Relaxed structures from a DFT study of an O vacancy near the interface of amorphous HfO2 on amorphous InGaZnO4

They can include metastable forms and reference structures, such as a clean host or a free molecule. Learned potentials proposed many of the starting structures, and made any amorphous part.

A periodic cell (Ga20Hf40In20O159Zn20, charge +2), relaxed in r2SCAN:
259
Lattice="11 0 0 0 11 0 0 0 26.3517" pbc="T T T"
O 2.583 0.878 0.028
O 3.472 9.158 0.095
O 5.98 8.547 0.155
In 1.454 9.468 0.152
O 4.257 6.177 0.431
O 5.308 0.253 0.648
Ga 0.887 4.19 0.707
O 10.355 5.467 0.798
Zn 5.181 2.209 1.069
In 9.065 2.453 1.065
O 0.174 7.964 1.058
O 7.73 9.826 1.473
Zn 6.988 7.628 1.621
O 7.189 5.521 1.75
In 4.787 9.636 1.849
O 1.897 5.391 1.887
In 9.735 9.553 1.88
O 0.759 10.344 1.945
Zn 7.21 0.577 2.078
In 1.938 1.117 2.056
O 6.89 2.526 2.094
O 0.953 2.974 2.174
Ga 9.03 5.618 2.27
O 8.804 7.521 2.322
O 3.77 2.216 2.381
In 3.741 6.534 2.413
Ga 0.776 6.802 2.377
O 9.201 0.986 2.737
O 9.251 3.81 2.778
O 5.382 7.854 2.817
O 2.133 7.923 2.896
O 3.243 10.506 2.946
Zn 2.893 3.796 2.974
Zn 6.312 4.179 2.96
O 5.904 10.927 3.449
O 4.581 4.831 3.47
O 10.569 6.062 3.592
Ga 1.651 9.633 3.586
Zn 4.283 0.965 3.839
In 0.133 3.978 3.886
O 10.383 9.322 3.941
Zn 8.306 2.451 4.017
O 1.257 0.685 4.162
In 10.234 0.391 4.622
O 7.734 6.043 4.553
In 9.196 7.647 4.554
O 2.013 4.166 4.67
In 5.862 7.27 4.8
O 3.717 6.833 4.875
Ga 6.892 10.435 4.892
O 6.792 3.313 4.967
O 7.37 8.713 4.995
O 10.195 2.709 5.227
O 8.224 0.707 5.311
O 2.055 9.395 5.418
O 3.743 1.815 5.471
In 3.732 4.819 5.593
Ga 7.309 4.839 5.881
In 2.038 0.654 6.141
Zn 5.448 2.195 6.117
Ga 3.033 7.999 6.1
O 5.684 5.643 6.306
O 5.981 0.12 6.353
O 9.966 7.541 6.501
O 10.998 10.765 6.522
O 4.804 8.463 6.674
Zn 0.44 8.814 6.803
Ga 10.646 3.087 6.988
Ga 7.768 1.001 7.151
O 8.369 4.903 7.387
O 1.887 7.433 7.397
O 0.101 4.798 7.454
Ga 4.894 10.132 7.476
O 1.018 1.956 7.63
O 3.34 4.52 7.605
Ga 9.784 6.124 7.611
O 6.504 2.299 7.704
O 3.149 10.685 7.692
O 9.22 2.187 7.806
Zn 5.57 6.965 7.757
Zn 1.781 5.617 8.102
O 8.484 10.607 8.104
In 10.428 0.409 8.471
O 7.223 7.273 8.69
O 0.608 9.541 8.838
In 7.824 3.498 8.945
O 5.76 10.42 9.047
Zn 2.047 2.288 9.185
Ga 4.224 4.534 9.301
O 4.542 6.441 9.286
O 10.271 6.705 9.345
In 7.58 9.194 9.273
Ga 2.388 9.99 9.264
Zn 5.523 1.402 9.452
O 3.96 2.672 9.555
O 6.12 4.476 10.045
O 3.671 8.898 9.97
O 2.417 5.408 10.124
Ga 10.904 8.36 10.091
O 2.178 0.469 10.284
O 7.206 1.96 10.273
O 10.117 0.957 10.431
Ga 3.168 7.153 10.55
O 9.051 3.988 10.585
In 6.356 6.602 10.567
O 9.283 9.066 10.622
Ga 9.652 5.712 10.787
O 1.372 2.755 10.967
O 1.413 7.935 11.074
O 6.499 8.785 11.097
Ga 4.929 9.859 11.078
O 5.098 0.681 11.318
In 8.33 0.645 11.364
Zn 0.675 0.629 11.57
In 3.418 1.833 11.582
Ga 1.724 4.416 11.649
O 8.201 6.447 11.624
Zn 6.761 3.328 11.709
O 0.01 5.221 11.917
O 4.564 6.758 11.895
O 3.53 3.919 12.122
In 9.863 3.24 12.441
In 8.586 8.457 12.564
O 0.288 9.978 12.571
O 4.2 9.42 12.735
O 7.937 2.177 12.89
Ga 4.486 5.225 12.877
Ga 1.062 8.355 12.956
O 8.128 10.522 13.057
O 10.791 1.582 13.206
O 6.211 4.532 13.164
O 2.673 1.022 13.339
O 2.01 6.71 13.43
O 10.398 7.501 13.357
Zn 5.493 8.226 13.395
O 1.214 3.944 13.581
Zn 7.772 5.809 13.705
O 7.194 7.623 13.814
Zn 10.255 10.748 13.945
O 9.375 4.613 13.992
Hf 0.217 5.736 14.113
Zn 3.312 10.324 14.144
Hf 1.446 2.147 14.442
Hf 7.454 1.003 14.633
O 4.248 5.511 14.705
O 1.858 8.883 14.723
O 5.672 2.28 15.058
Hf 2.987 7.129 15.22
O 4.683 8.244 15.234
Hf 5.676 4.25 15.368
O 8.998 10.924 15.431
O 0.688 0.351 15.527
O 8.45 2.394 15.74
O 7.312 5.276 15.731
O 6.101 10.893 15.717
O 1.631 5.665 15.804
O 2.896 2.625 15.851
O 0.118 2.833 15.897
O 10.183 6.04 15.907
O 3.411 10.731 16.066
Hf 9.179 4.304 16.203
Hf 4.523 1.308 16.514
Hf 10.04 1.214 16.601
O 7.493 8.217 16.741
Hf 5.775 9.101 16.68
Hf 1.293 9.75 16.651
O 10.811 8.299 17.038
O 2.397 7.857 17.093
O 5.373 4.254 17.312
Hf 0.594 6.432 17.407
Hf 1.743 3.353 17.456
O 10.839 4.307 17.652
O 5.054 7.419 17.802
O 10.417 10.62 17.835
Hf 9.002 8.864 17.938
O 8.264 4.627 17.979
Hf 6.66 6.091 18.024
O 5.836 1.481 18.076
O 9.309 2.012 18.336
O 3.47 2.288 18.296
O 2.227 10.227 18.324
O 1.027 1.888 18.533
O 2.088 5.147 18.512
O 5.07 9.912 18.526
O 7.919 10.462 18.545
Hf 3.472 8.496 18.867
O 8.04 7.257 18.989
Hf 5.234 3.243 19.161
O 10.557 6.094 19.22
Hf 9.727 3.841 19.319
Hf 9.542 0.455 19.64
Hf 2.525 0.847 19.634
O 5.768 5.33 19.619
O 1.623 7.742 19.623
Hf 6.229 0.242 19.724
O 9.928 8.812 19.836
O 6.837 2.612 20.212
Hf 1.33 5.72 20.336
O 0.411 0.172 20.55
O 4.543 1.252 20.468
O 4.22 7.539 20.508
O 0.415 3.963 20.645
O 8.629 4.91 20.617
Hf 9.231 6.88 20.616
O 2.946 9.937 20.604
O 9.545 2.255 20.84
O 4.076 3.845 20.762
O 7.996 0.077 20.935
Hf 0.731 9.11 20.95
O 2.241 1.927 21.367
Hf 4.624 5.707 21.464
O 5.82 9.916 21.501
O 0.07 6.907 21.673
Hf 0.331 2.178 21.833
Hf 7.636 3.531 21.859
O 2.522 5.903 21.925
O 7.877 7.683 21.887
Hf 4.109 8.952 22.042
O 6.373 5.11 22.243
Hf 4.087 2.452 22.306
O 10.067 9.379 22.355
Hf 7.725 9.658 22.375
O 1.987 8.607 22.507
O 6.075 2.449 22.874
O 4.991 7.256 22.943
O 8.667 5.163 23.136
O 0.427 0.741 23.34
O 3.957 4.197 23.327
Hf 1.411 6.887 23.396
O 8.6 2.635 23.474
O 0.392 3.254 23.537
Hf 7.178 6.568 23.514
O 8.451 10.753 23.938
O 3.229 1.425 23.956
O 4.086 9.443 24.049
O 6.944 8.634 24.099
Hf 10.361 10.174 24.163
Hf 9.746 4.122 24.439
O 10.993 5.84 24.524
O 6.021 0.331 24.594
O 2.953 6.528 24.639
Hf 7.016 2.125 24.721
O 0.525 8.396 24.739
O 5.778 5.888 24.9
Hf 1.281 1.775 24.964
Hf 4.618 7.68 25.157
Hf 4.138 0.063 25.253
Hf 3.939 4.656 25.255
O 8.329 6.497 25.328
O 0.311 0.11 25.731
O 5.389 3.152 25.717
Hf 7.377 10.003 25.719
O 2.245 3.697 25.844
O 8.172 3.658 25.795
Hf 10.121 7.153 25.817
O 9.292 9.131 25.813
O 10.744 2.895 26.074
O 7.979 1.014 26.226
Zn 6.999 5.162 26.24

A periodic cell (Ga20Hf40In20O159Zn20, charge +1, net moment 1 μB), relaxed in r2SCAN:
259
Lattice="11 0 0 0 11 0 0 0 26.3517" pbc="T T T"
O 6.065 8.478 0.111
In 1.656 9.333 0.264
O 4.389 5.887 0.432
O 5.136 0.199 0.541
O 3.493 8.486 0.499
Ga 0.943 4.295 0.654
In 9.49 2.22 0.895
O 10.399 5.581 0.859
Zn 5.234 2.158 1.05
O 0.197 7.972 1.1
O 7.661 9.83 1.488
O 7.212 5.511 1.728
Zn 7.008 7.605 1.654
O 0.729 10.331 1.847
O 1.902 5.383 1.872
In 4.831 9.626 1.862
In 9.705 9.59 1.894
In 1.882 1.075 1.979
O 0.783 2.879 1.965
Zn 7.279 0.64 2.066
O 3.669 2.189 2.224
O 6.709 2.495 2.279
Ga 9.033 5.56 2.263
In 3.691 6.623 2.285
O 8.827 7.52 2.31
Ga 0.699 6.754 2.414
O 9.274 0.875 2.619
O 9.245 3.697 2.644
O 5.38 7.822 2.798
Zn 2.971 3.809 2.922
O 3.188 10.473 2.865
Zn 6.263 4.251 2.965
O 2.031 7.864 3.009
O 4.537 4.916 3.428
O 5.861 10.921 3.381
O 10.506 5.967 3.611
Ga 1.587 9.622 3.597
Zn 4.227 0.964 3.753
In 0.118 3.866 3.794
Zn 8.19 2.491 3.887
O 10.411 9.321 3.936
O 1.222 0.665 4.103
O 7.701 6.042 4.528
In 9.172 7.641 4.542
In 10.199 0.413 4.62
O 2.002 4.098 4.568
In 5.819 7.266 4.796
Ga 6.846 10.443 4.842
O 3.682 6.852 4.911
O 7.341 8.724 4.941
O 6.76 3.344 4.979
O 8.171 0.747 5.215
O 10.191 2.674 5.198
O 3.721 1.785 5.402
O 2.058 9.437 5.429
In 3.683 4.834 5.567
Ga 7.284 4.86 5.885
In 2.018 0.658 6.113
Zn 5.411 2.231 6.076
Ga 3.012 8.026 6.122
O 5.965 0.135 6.317
O 5.659 5.659 6.312
O 9.941 7.558 6.492
O 10.972 10.778 6.509
O 4.785 8.492 6.683
Zn 0.412 8.835 6.803
Ga 10.63 3.097 6.954
Ga 7.734 1.024 7.09
O 0.084 4.809 7.427
O 8.346 4.928 7.391
O 1.855 7.467 7.42
Ga 4.882 10.167 7.462
O 0.993 1.963 7.624
O 3.297 4.524 7.59
Ga 9.769 6.134 7.599
O 6.46 2.301 7.689
Zn 5.554 6.99 7.748
O 3.139 10.727 7.702
O 9.188 2.206 7.77
Zn 1.754 5.636 8.092
O 8.455 10.627 8.054
In 10.391 0.434 8.46
O 7.204 7.295 8.695
O 0.589 9.569 8.848
In 7.79 3.508 8.922
O 5.742 10.434 9.043
Zn 2.016 2.298 9.185
Ga 4.198 4.547 9.278
O 4.51 6.463 9.274
O 10.259 6.703 9.343
In 7.563 9.221 9.259
Ga 2.377 10.014 9.258
Zn 5.489 1.411 9.435
O 3.927 2.686 9.567
O 6.086 4.496 10.039
O 3.642 8.919 10.004
O 2.404 5.405 10.129
Ga 10.893 8.361 10.079
O 2.158 0.481 10.301
O 7.162 1.989 10.264
O 10.067 0.969 10.436
Ga 3.149 7.158 10.545
O 9.018 3.992 10.584
In 6.332 6.614 10.555
O 9.27 9.064 10.617
Ga 9.633 5.713 10.785
O 1.328 2.758 10.979
O 1.389 7.918 11.081
O 6.488 8.793 11.107
Ga 4.913 9.858 11.101
In 8.256 0.636 11.337
O 5.082 0.681 11.327
Zn 0.633 0.624 11.555
In 3.397 1.833 11.586
Ga 1.705 4.418 11.645
O 8.179 6.441 11.636
Zn 6.738 3.343 11.697
O 10.995 5.221 11.921
O 4.547 6.762 11.899
O 3.493 3.913 12.158
In 9.845 3.217 12.412
In 8.556 8.449 12.547
O 0.302 9.977 12.583
O 4.207 9.42 12.777
O 7.903 2.164 12.886
Ga 4.464 5.229 12.877
Ga 1.045 8.339 12.957
O 8.104 10.515 13.047
O 10.761 1.569 13.224
O 6.189 4.529 13.168
O 2.66 1.026 13.358
O 2.003 6.704 13.449
O 10.38 7.496 13.365
Zn 5.493 8.228 13.439
O 1.183 3.932 13.608
Zn 7.765 5.803 13.697
O 7.197 7.628 13.855
Zn 10.209 10.724 13.918
O 9.372 4.592 13.986
Hf 0.208 5.73 14.111
Zn 3.264 10.317 14.149
Hf 1.409 2.13 14.447
Hf 7.417 0.979 14.613
O 4.246 5.509 14.716
O 1.835 8.858 14.756
O 5.645 2.257 15.055
Hf 2.98 7.124 15.249
O 4.697 8.217 15.301
Hf 5.675 4.238 15.359
O 8.953 10.883 15.41
O 0.659 0.318 15.541
O 8.421 2.362 15.725
O 7.327 5.233 15.71
O 6.077 10.845 15.727
O 1.636 5.659 15.827
O 2.864 2.599 15.863
O 0.086 2.793 15.939
O 10.185 6.02 15.909
O 3.352 10.714 16.074
Hf 9.183 4.268 16.176
Hf 4.501 1.265 16.495
Hf 9.995 1.153 16.574
Hf 5.82 9.048 16.734
Hf 1.287 9.733 16.685
O 7.492 8.046 16.906
O 2.394 7.849 17.135
O 10.795 8.261 17.122
O 5.369 4.263 17.308
Hf 0.584 6.403 17.427
Hf 1.744 3.338 17.471
O 10.87 4.335 17.645
O 10.435 10.597 17.847
O 5.062 7.409 17.878
O 5.813 1.46 18.047
O 8.299 4.606 17.96
Hf 6.751 6.109 18.069
Hf 9.023 8.757 18.106
O 9.315 1.981 18.317
O 3.459 2.273 18.29
O 2.231 10.229 18.357
O 2.102 5.135 18.54
O 5.082 9.912 18.532
O 7.927 10.395 18.57
O 1.015 1.953 18.651
Hf 3.502 8.497 18.913
Hf 5.208 3.239 19.098
O 8.111 7.164 19.151
Hf 9.802 3.794 19.29
O 10.584 6.099 19.317
Hf 9.6 0.425 19.634
Hf 6.253 0.259 19.73
Hf 2.538 0.831 19.665
O 5.832 5.293 19.656
O 1.671 7.756 19.696
O 9.958 8.851 19.959
O 6.807 2.489 20.13
Hf 1.383 5.734 20.36
O 4.531 1.252 20.456
O 8.614 4.783 20.544
O 0.452 0.158 20.597
O 4.278 7.554 20.581
O 3.001 9.933 20.643
O 4.089 3.877 20.724
O 0.427 3.99 20.697
O 9.593 2.22 20.804
O 8.03 0.127 20.927
Hf 9.255 6.705 20.87
Hf 0.757 9.099 21.019
O 2.264 1.955 21.376
Hf 4.707 5.695 21.514
O 5.847 9.98 21.562
Hf 7.576 3.458 21.705
O 0.16 6.991 21.739
Hf 0.356 2.196 21.831
O 7.842 7.796 21.819
O 2.575 5.93 21.961
Hf 4.187 8.957 22.1
Hf 4.122 2.478 22.248
O 6.509 5.118 22.269
Hf 7.851 9.746 22.404
O 10.034 9.482 22.521
O 2.068 8.658 22.578
O 6.112 2.381 22.809
O 8.977 5.626 22.866
O 5.079 7.283 23
O 4.11 4.258 23.248
O 8.626 2.873 23.336
O 0.574 0.747 23.392
Hf 1.522 6.934 23.43
O 0.369 3.326 23.485
Hf 7.266 6.664 23.505
O 3.289 1.594 23.942
O 8.479 10.984 23.999
O 7.161 8.687 24.1
O 4.063 9.387 24.244
Hf 9.702 4.373 24.346
Hf 10.379 10.344 24.325
O 6.067 0.314 24.539
Hf 7.162 2.079 24.641
O 0.116 5.968 24.594
O 3.002 6.429 24.678
O 5.892 5.872 24.889
O 0.615 8.592 24.859
Hf 1.183 1.936 24.96
Hf 4.152 0.177 25.091
Hf 4.052 4.533 25.234
O 8.48 6.321 25.254
Hf 4.637 7.545 25.278
O 5.471 3.034 25.647
O 8.233 3.624 25.681
Hf 7.344 10.022 25.746
O 10.77 0.751 25.843
O 10.785 3.291 25.899
O 2.349 3.605 25.863
Hf 10.169 7.236 25.859
O 9.293 9.19 25.851
O 2.358 0.449 26.163
Zn 7.044 5.062 26.244
O 7.866 1.058 26.338

A periodic cell (Ga20Hf40In20O159Zn20, charge +2), relaxed in HSE06:
259
Lattice="11 0 0 0 11 0 0 0 26.3517" pbc="T T T"
O 2.594 0.903 0.035
O 5.978 8.562 0.15
O 3.463 9.173 0.089
In 1.449 9.45 0.155
O 4.242 6.196 0.422
O 5.303 0.255 0.659
Ga 0.892 4.177 0.711
O 10.369 5.466 0.79
Zn 5.178 2.208 1.084
In 9.059 2.45 1.07
O 0.172 7.955 1.053
O 7.76 9.819 1.456
Zn 6.99 7.626 1.617
O 7.199 5.522 1.745
In 4.793 9.635 1.839
O 1.901 5.383 1.885
In 9.742 9.52 1.886
O 0.756 10.332 1.943
Zn 7.217 0.569 2.072
In 1.939 1.108 2.052
O 6.885 2.528 2.106
O 0.965 2.968 2.18
Ga 9.041 5.612 2.253
O 8.807 7.508 2.328
O 3.761 2.206 2.394
In 3.74 6.535 2.399
Ga 0.776 6.787 2.367
O 9.193 1.003 2.747
O 9.262 3.81 2.765
O 5.374 7.854 2.805
O 2.129 7.911 2.88
O 3.245 10.492 2.925
Zn 2.898 3.791 2.982
Zn 6.32 4.191 2.971
O 5.916 10.912 3.446
O 4.575 4.849 3.465
O 10.572 6.049 3.58
Ga 1.666 9.627 3.569
Zn 4.283 0.943 3.832
In 0.139 3.974 3.879
O 10.346 9.315 3.937
Zn 8.314 2.454 4.019
O 1.252 0.662 4.155
In 10.232 0.375 4.611
O 7.721 6.043 4.562
In 9.181 7.634 4.552
O 2.014 4.173 4.672
In 5.859 7.27 4.785
O 3.724 6.86 4.867
Ga 6.9 10.428 4.893
O 6.797 3.317 4.978
O 7.358 8.703 4.984
O 10.208 2.712 5.219
O 8.234 0.692 5.318
O 2.045 9.388 5.398
O 3.75 1.75 5.484
In 3.712 4.87 5.585
Ga 7.294 4.846 5.892
In 2.03 0.633 6.132
Zn 5.453 2.182 6.118
Ga 3.035 8.016 6.096
O 5.674 5.661 6.292
O 5.995 0.109 6.354
O 9.961 7.507 6.486
O 10.993 10.752 6.513
O 4.795 8.471 6.674
Zn 0.43 8.793 6.789
Ga 10.651 3.067 6.983
Ga 7.77 0.989 7.152
O 8.351 4.899 7.401
O 1.882 7.418 7.365
O 0.092 4.777 7.458
Ga 4.891 10.137 7.471
O 1.017 1.935 7.618
O 3.352 4.537 7.588
Ga 9.781 6.101 7.608
O 6.513 2.284 7.709
O 3.136 10.656 7.679
O 9.223 2.179 7.805
Zn 5.554 6.974 7.756
Zn 1.778 5.609 8.093
O 8.477 10.599 8.112
In 10.419 0.385 8.454
O 7.196 7.297 8.699
O 0.602 9.521 8.832
In 7.825 3.48 8.95
O 5.752 10.417 9.04
Zn 2.051 2.267 9.176
Ga 4.224 4.538 9.292
O 4.535 6.439 9.29
O 10.249 6.68 9.346
In 7.568 9.202 9.286
Ga 2.378 9.983 9.258
Zn 5.524 1.401 9.464
O 3.958 2.686 9.55
O 6.124 4.486 10.034
O 3.651 8.896 9.984
O 2.412 5.409 10.126
Ga 10.896 8.337 10.077
O 2.174 0.466 10.267
O 7.204 1.959 10.287
O 10.117 0.92 10.407
O 9.015 3.976 10.624
In 6.347 6.61 10.559
Ga 3.164 7.148 10.557
O 9.279 9.036 10.614
Ga 9.628 5.702 10.796
O 1.386 2.751 10.96
O 1.398 7.925 11.068
O 6.485 8.791 11.093
Ga 4.915 9.859 11.079
O 5.061 0.68 11.304
In 8.355 0.687 11.38
Zn 0.672 0.634 11.558
In 3.405 1.845 11.573
Ga 1.714 4.411 11.642
O 8.181 6.448 11.619
Zn 6.789 3.367 11.705
O 10.996 5.211 11.915
O 4.562 6.75 11.892
O 3.513 3.921 12.138
In 9.857 3.267 12.488
In 8.586 8.467 12.549
O 0.299 9.987 12.575
O 4.206 9.428 12.74
O 7.942 2.193 12.903
Ga 4.479 5.223 12.879
Ga 1.05 8.358 12.945
O 8.147 10.538 13.042
O 10.789 1.601 13.198
O 6.202 4.541 13.18
O 2.668 1.042 13.331
O 10.39 7.507 13.346
O 1.999 6.725 13.429
Zn 5.5 8.241 13.402
O 1.192 3.952 13.586
Zn 7.758 5.834 13.723
O 7.209 7.652 13.805
Zn 10.26 10.764 13.942
O 9.369 4.637 14.009
Hf 0.216 5.752 14.114
Zn 3.298 10.34 14.131
Hf 1.444 2.153 14.444
Hf 7.456 1.016 14.643
O 4.242 5.518 14.704
O 1.854 8.889 14.724
O 5.676 2.294 15.081
Hf 2.986 7.147 15.214
O 4.69 8.243 15.24
Hf 5.669 4.262 15.377
O 8.994 10.945 15.429
O 0.681 0.354 15.526
O 8.46 2.407 15.743
O 7.306 5.282 15.743
O 6.095 10.905 15.717
O 1.628 5.694 15.795
O 2.891 2.628 15.857
O 0.131 2.828 15.911
O 10.188 6.046 15.913
O 3.403 10.744 16.059
Hf 9.174 4.319 16.213
Hf 4.522 1.31 16.523
Hf 10.04 1.22 16.605
Hf 1.308 9.755 16.648
O 7.512 8.259 16.732
Hf 5.784 9.106 16.681
O 10.826 8.306 17.044
O 2.411 7.869 17.092
O 5.379 4.264 17.324
Hf 0.6 6.436 17.406
Hf 1.738 3.346 17.465
O 10.836 4.308 17.652
O 5.078 7.428 17.808
O 10.414 10.625 17.835
Hf 9.012 8.874 17.935
O 8.267 4.63 17.989
Hf 6.653 6.081 18.046
O 5.834 1.482 18.087
O 9.318 2.013 18.342
O 3.473 2.285 18.296
O 2.237 10.228 18.326
O 2.079 5.148 18.506
O 5.074 9.917 18.521
O 1.036 1.889 18.552
O 7.928 10.467 18.56
Hf 3.478 8.502 18.873
O 8.047 7.263 18.979
Hf 5.236 3.237 19.17
O 10.561 6.09 19.221
Hf 9.732 3.841 19.325
Hf 9.546 0.456 19.645
Hf 2.53 0.843 19.639
O 5.763 5.324 19.632
O 1.63 7.738 19.618
Hf 6.235 0.238 19.73
O 9.933 8.812 19.837
O 6.834 2.615 20.227
Hf 1.327 5.721 20.333
O 4.545 1.252 20.473
O 4.221 7.537 20.514
O 0.419 0.167 20.552
O 0.419 3.962 20.646
O 8.641 4.91 20.629
Hf 9.232 6.885 20.602
O 2.954 9.928 20.6
O 9.558 2.251 20.839
O 4.081 3.842 20.77
O 8 0.077 20.939
Hf 0.736 9.103 20.947
O 2.249 1.922 21.374
Hf 4.618 5.707 21.474
O 5.83 9.91 21.496
O 0.077 6.915 21.662
Hf 0.339 2.173 21.832
Hf 7.63 3.544 21.873
O 2.518 5.899 21.921
O 7.894 7.677 21.895
Hf 4.116 8.951 22.045
O 6.369 5.12 22.248
Hf 4.09 2.451 22.308
O 10.075 9.378 22.355
Hf 7.737 9.654 22.374
O 1.994 8.603 22.502
O 6.074 2.458 22.89
O 4.993 7.26 22.947
O 8.649 5.147 23.156
O 0.424 0.747 23.343
O 3.953 4.194 23.328
Hf 1.411 6.886 23.39
O 8.591 2.634 23.48
O 0.39 3.246 23.54
Hf 7.177 6.571 23.518
O 8.461 10.745 23.938
O 3.232 1.42 23.961
O 4.094 9.448 24.049
O 6.957 8.636 24.093
Hf 10.374 10.169 24.159
Hf 9.748 4.108 24.442
O 10.985 5.838 24.507
O 6.024 0.335 24.611
O 2.955 6.529 24.63
Hf 7.01 2.13 24.732
O 0.532 8.385 24.736
O 5.775 5.896 24.906
Hf 1.294 1.777 24.962
Hf 3.936 4.665 25.249
Hf 4.613 7.685 25.159
Hf 4.139 0.062 25.265
O 8.329 6.5 25.332
O 0.355 0.085 25.713
O 5.39 3.167 25.732
Hf 7.393 10.001 25.709
O 8.18 3.649 25.801
O 2.241 3.706 25.837
Hf 10.124 7.149 25.804
O 9.308 9.124 25.796
O 10.746 2.885 26.083
O 7.98 1.016 26.232
Zn 7.005 5.154 26.236
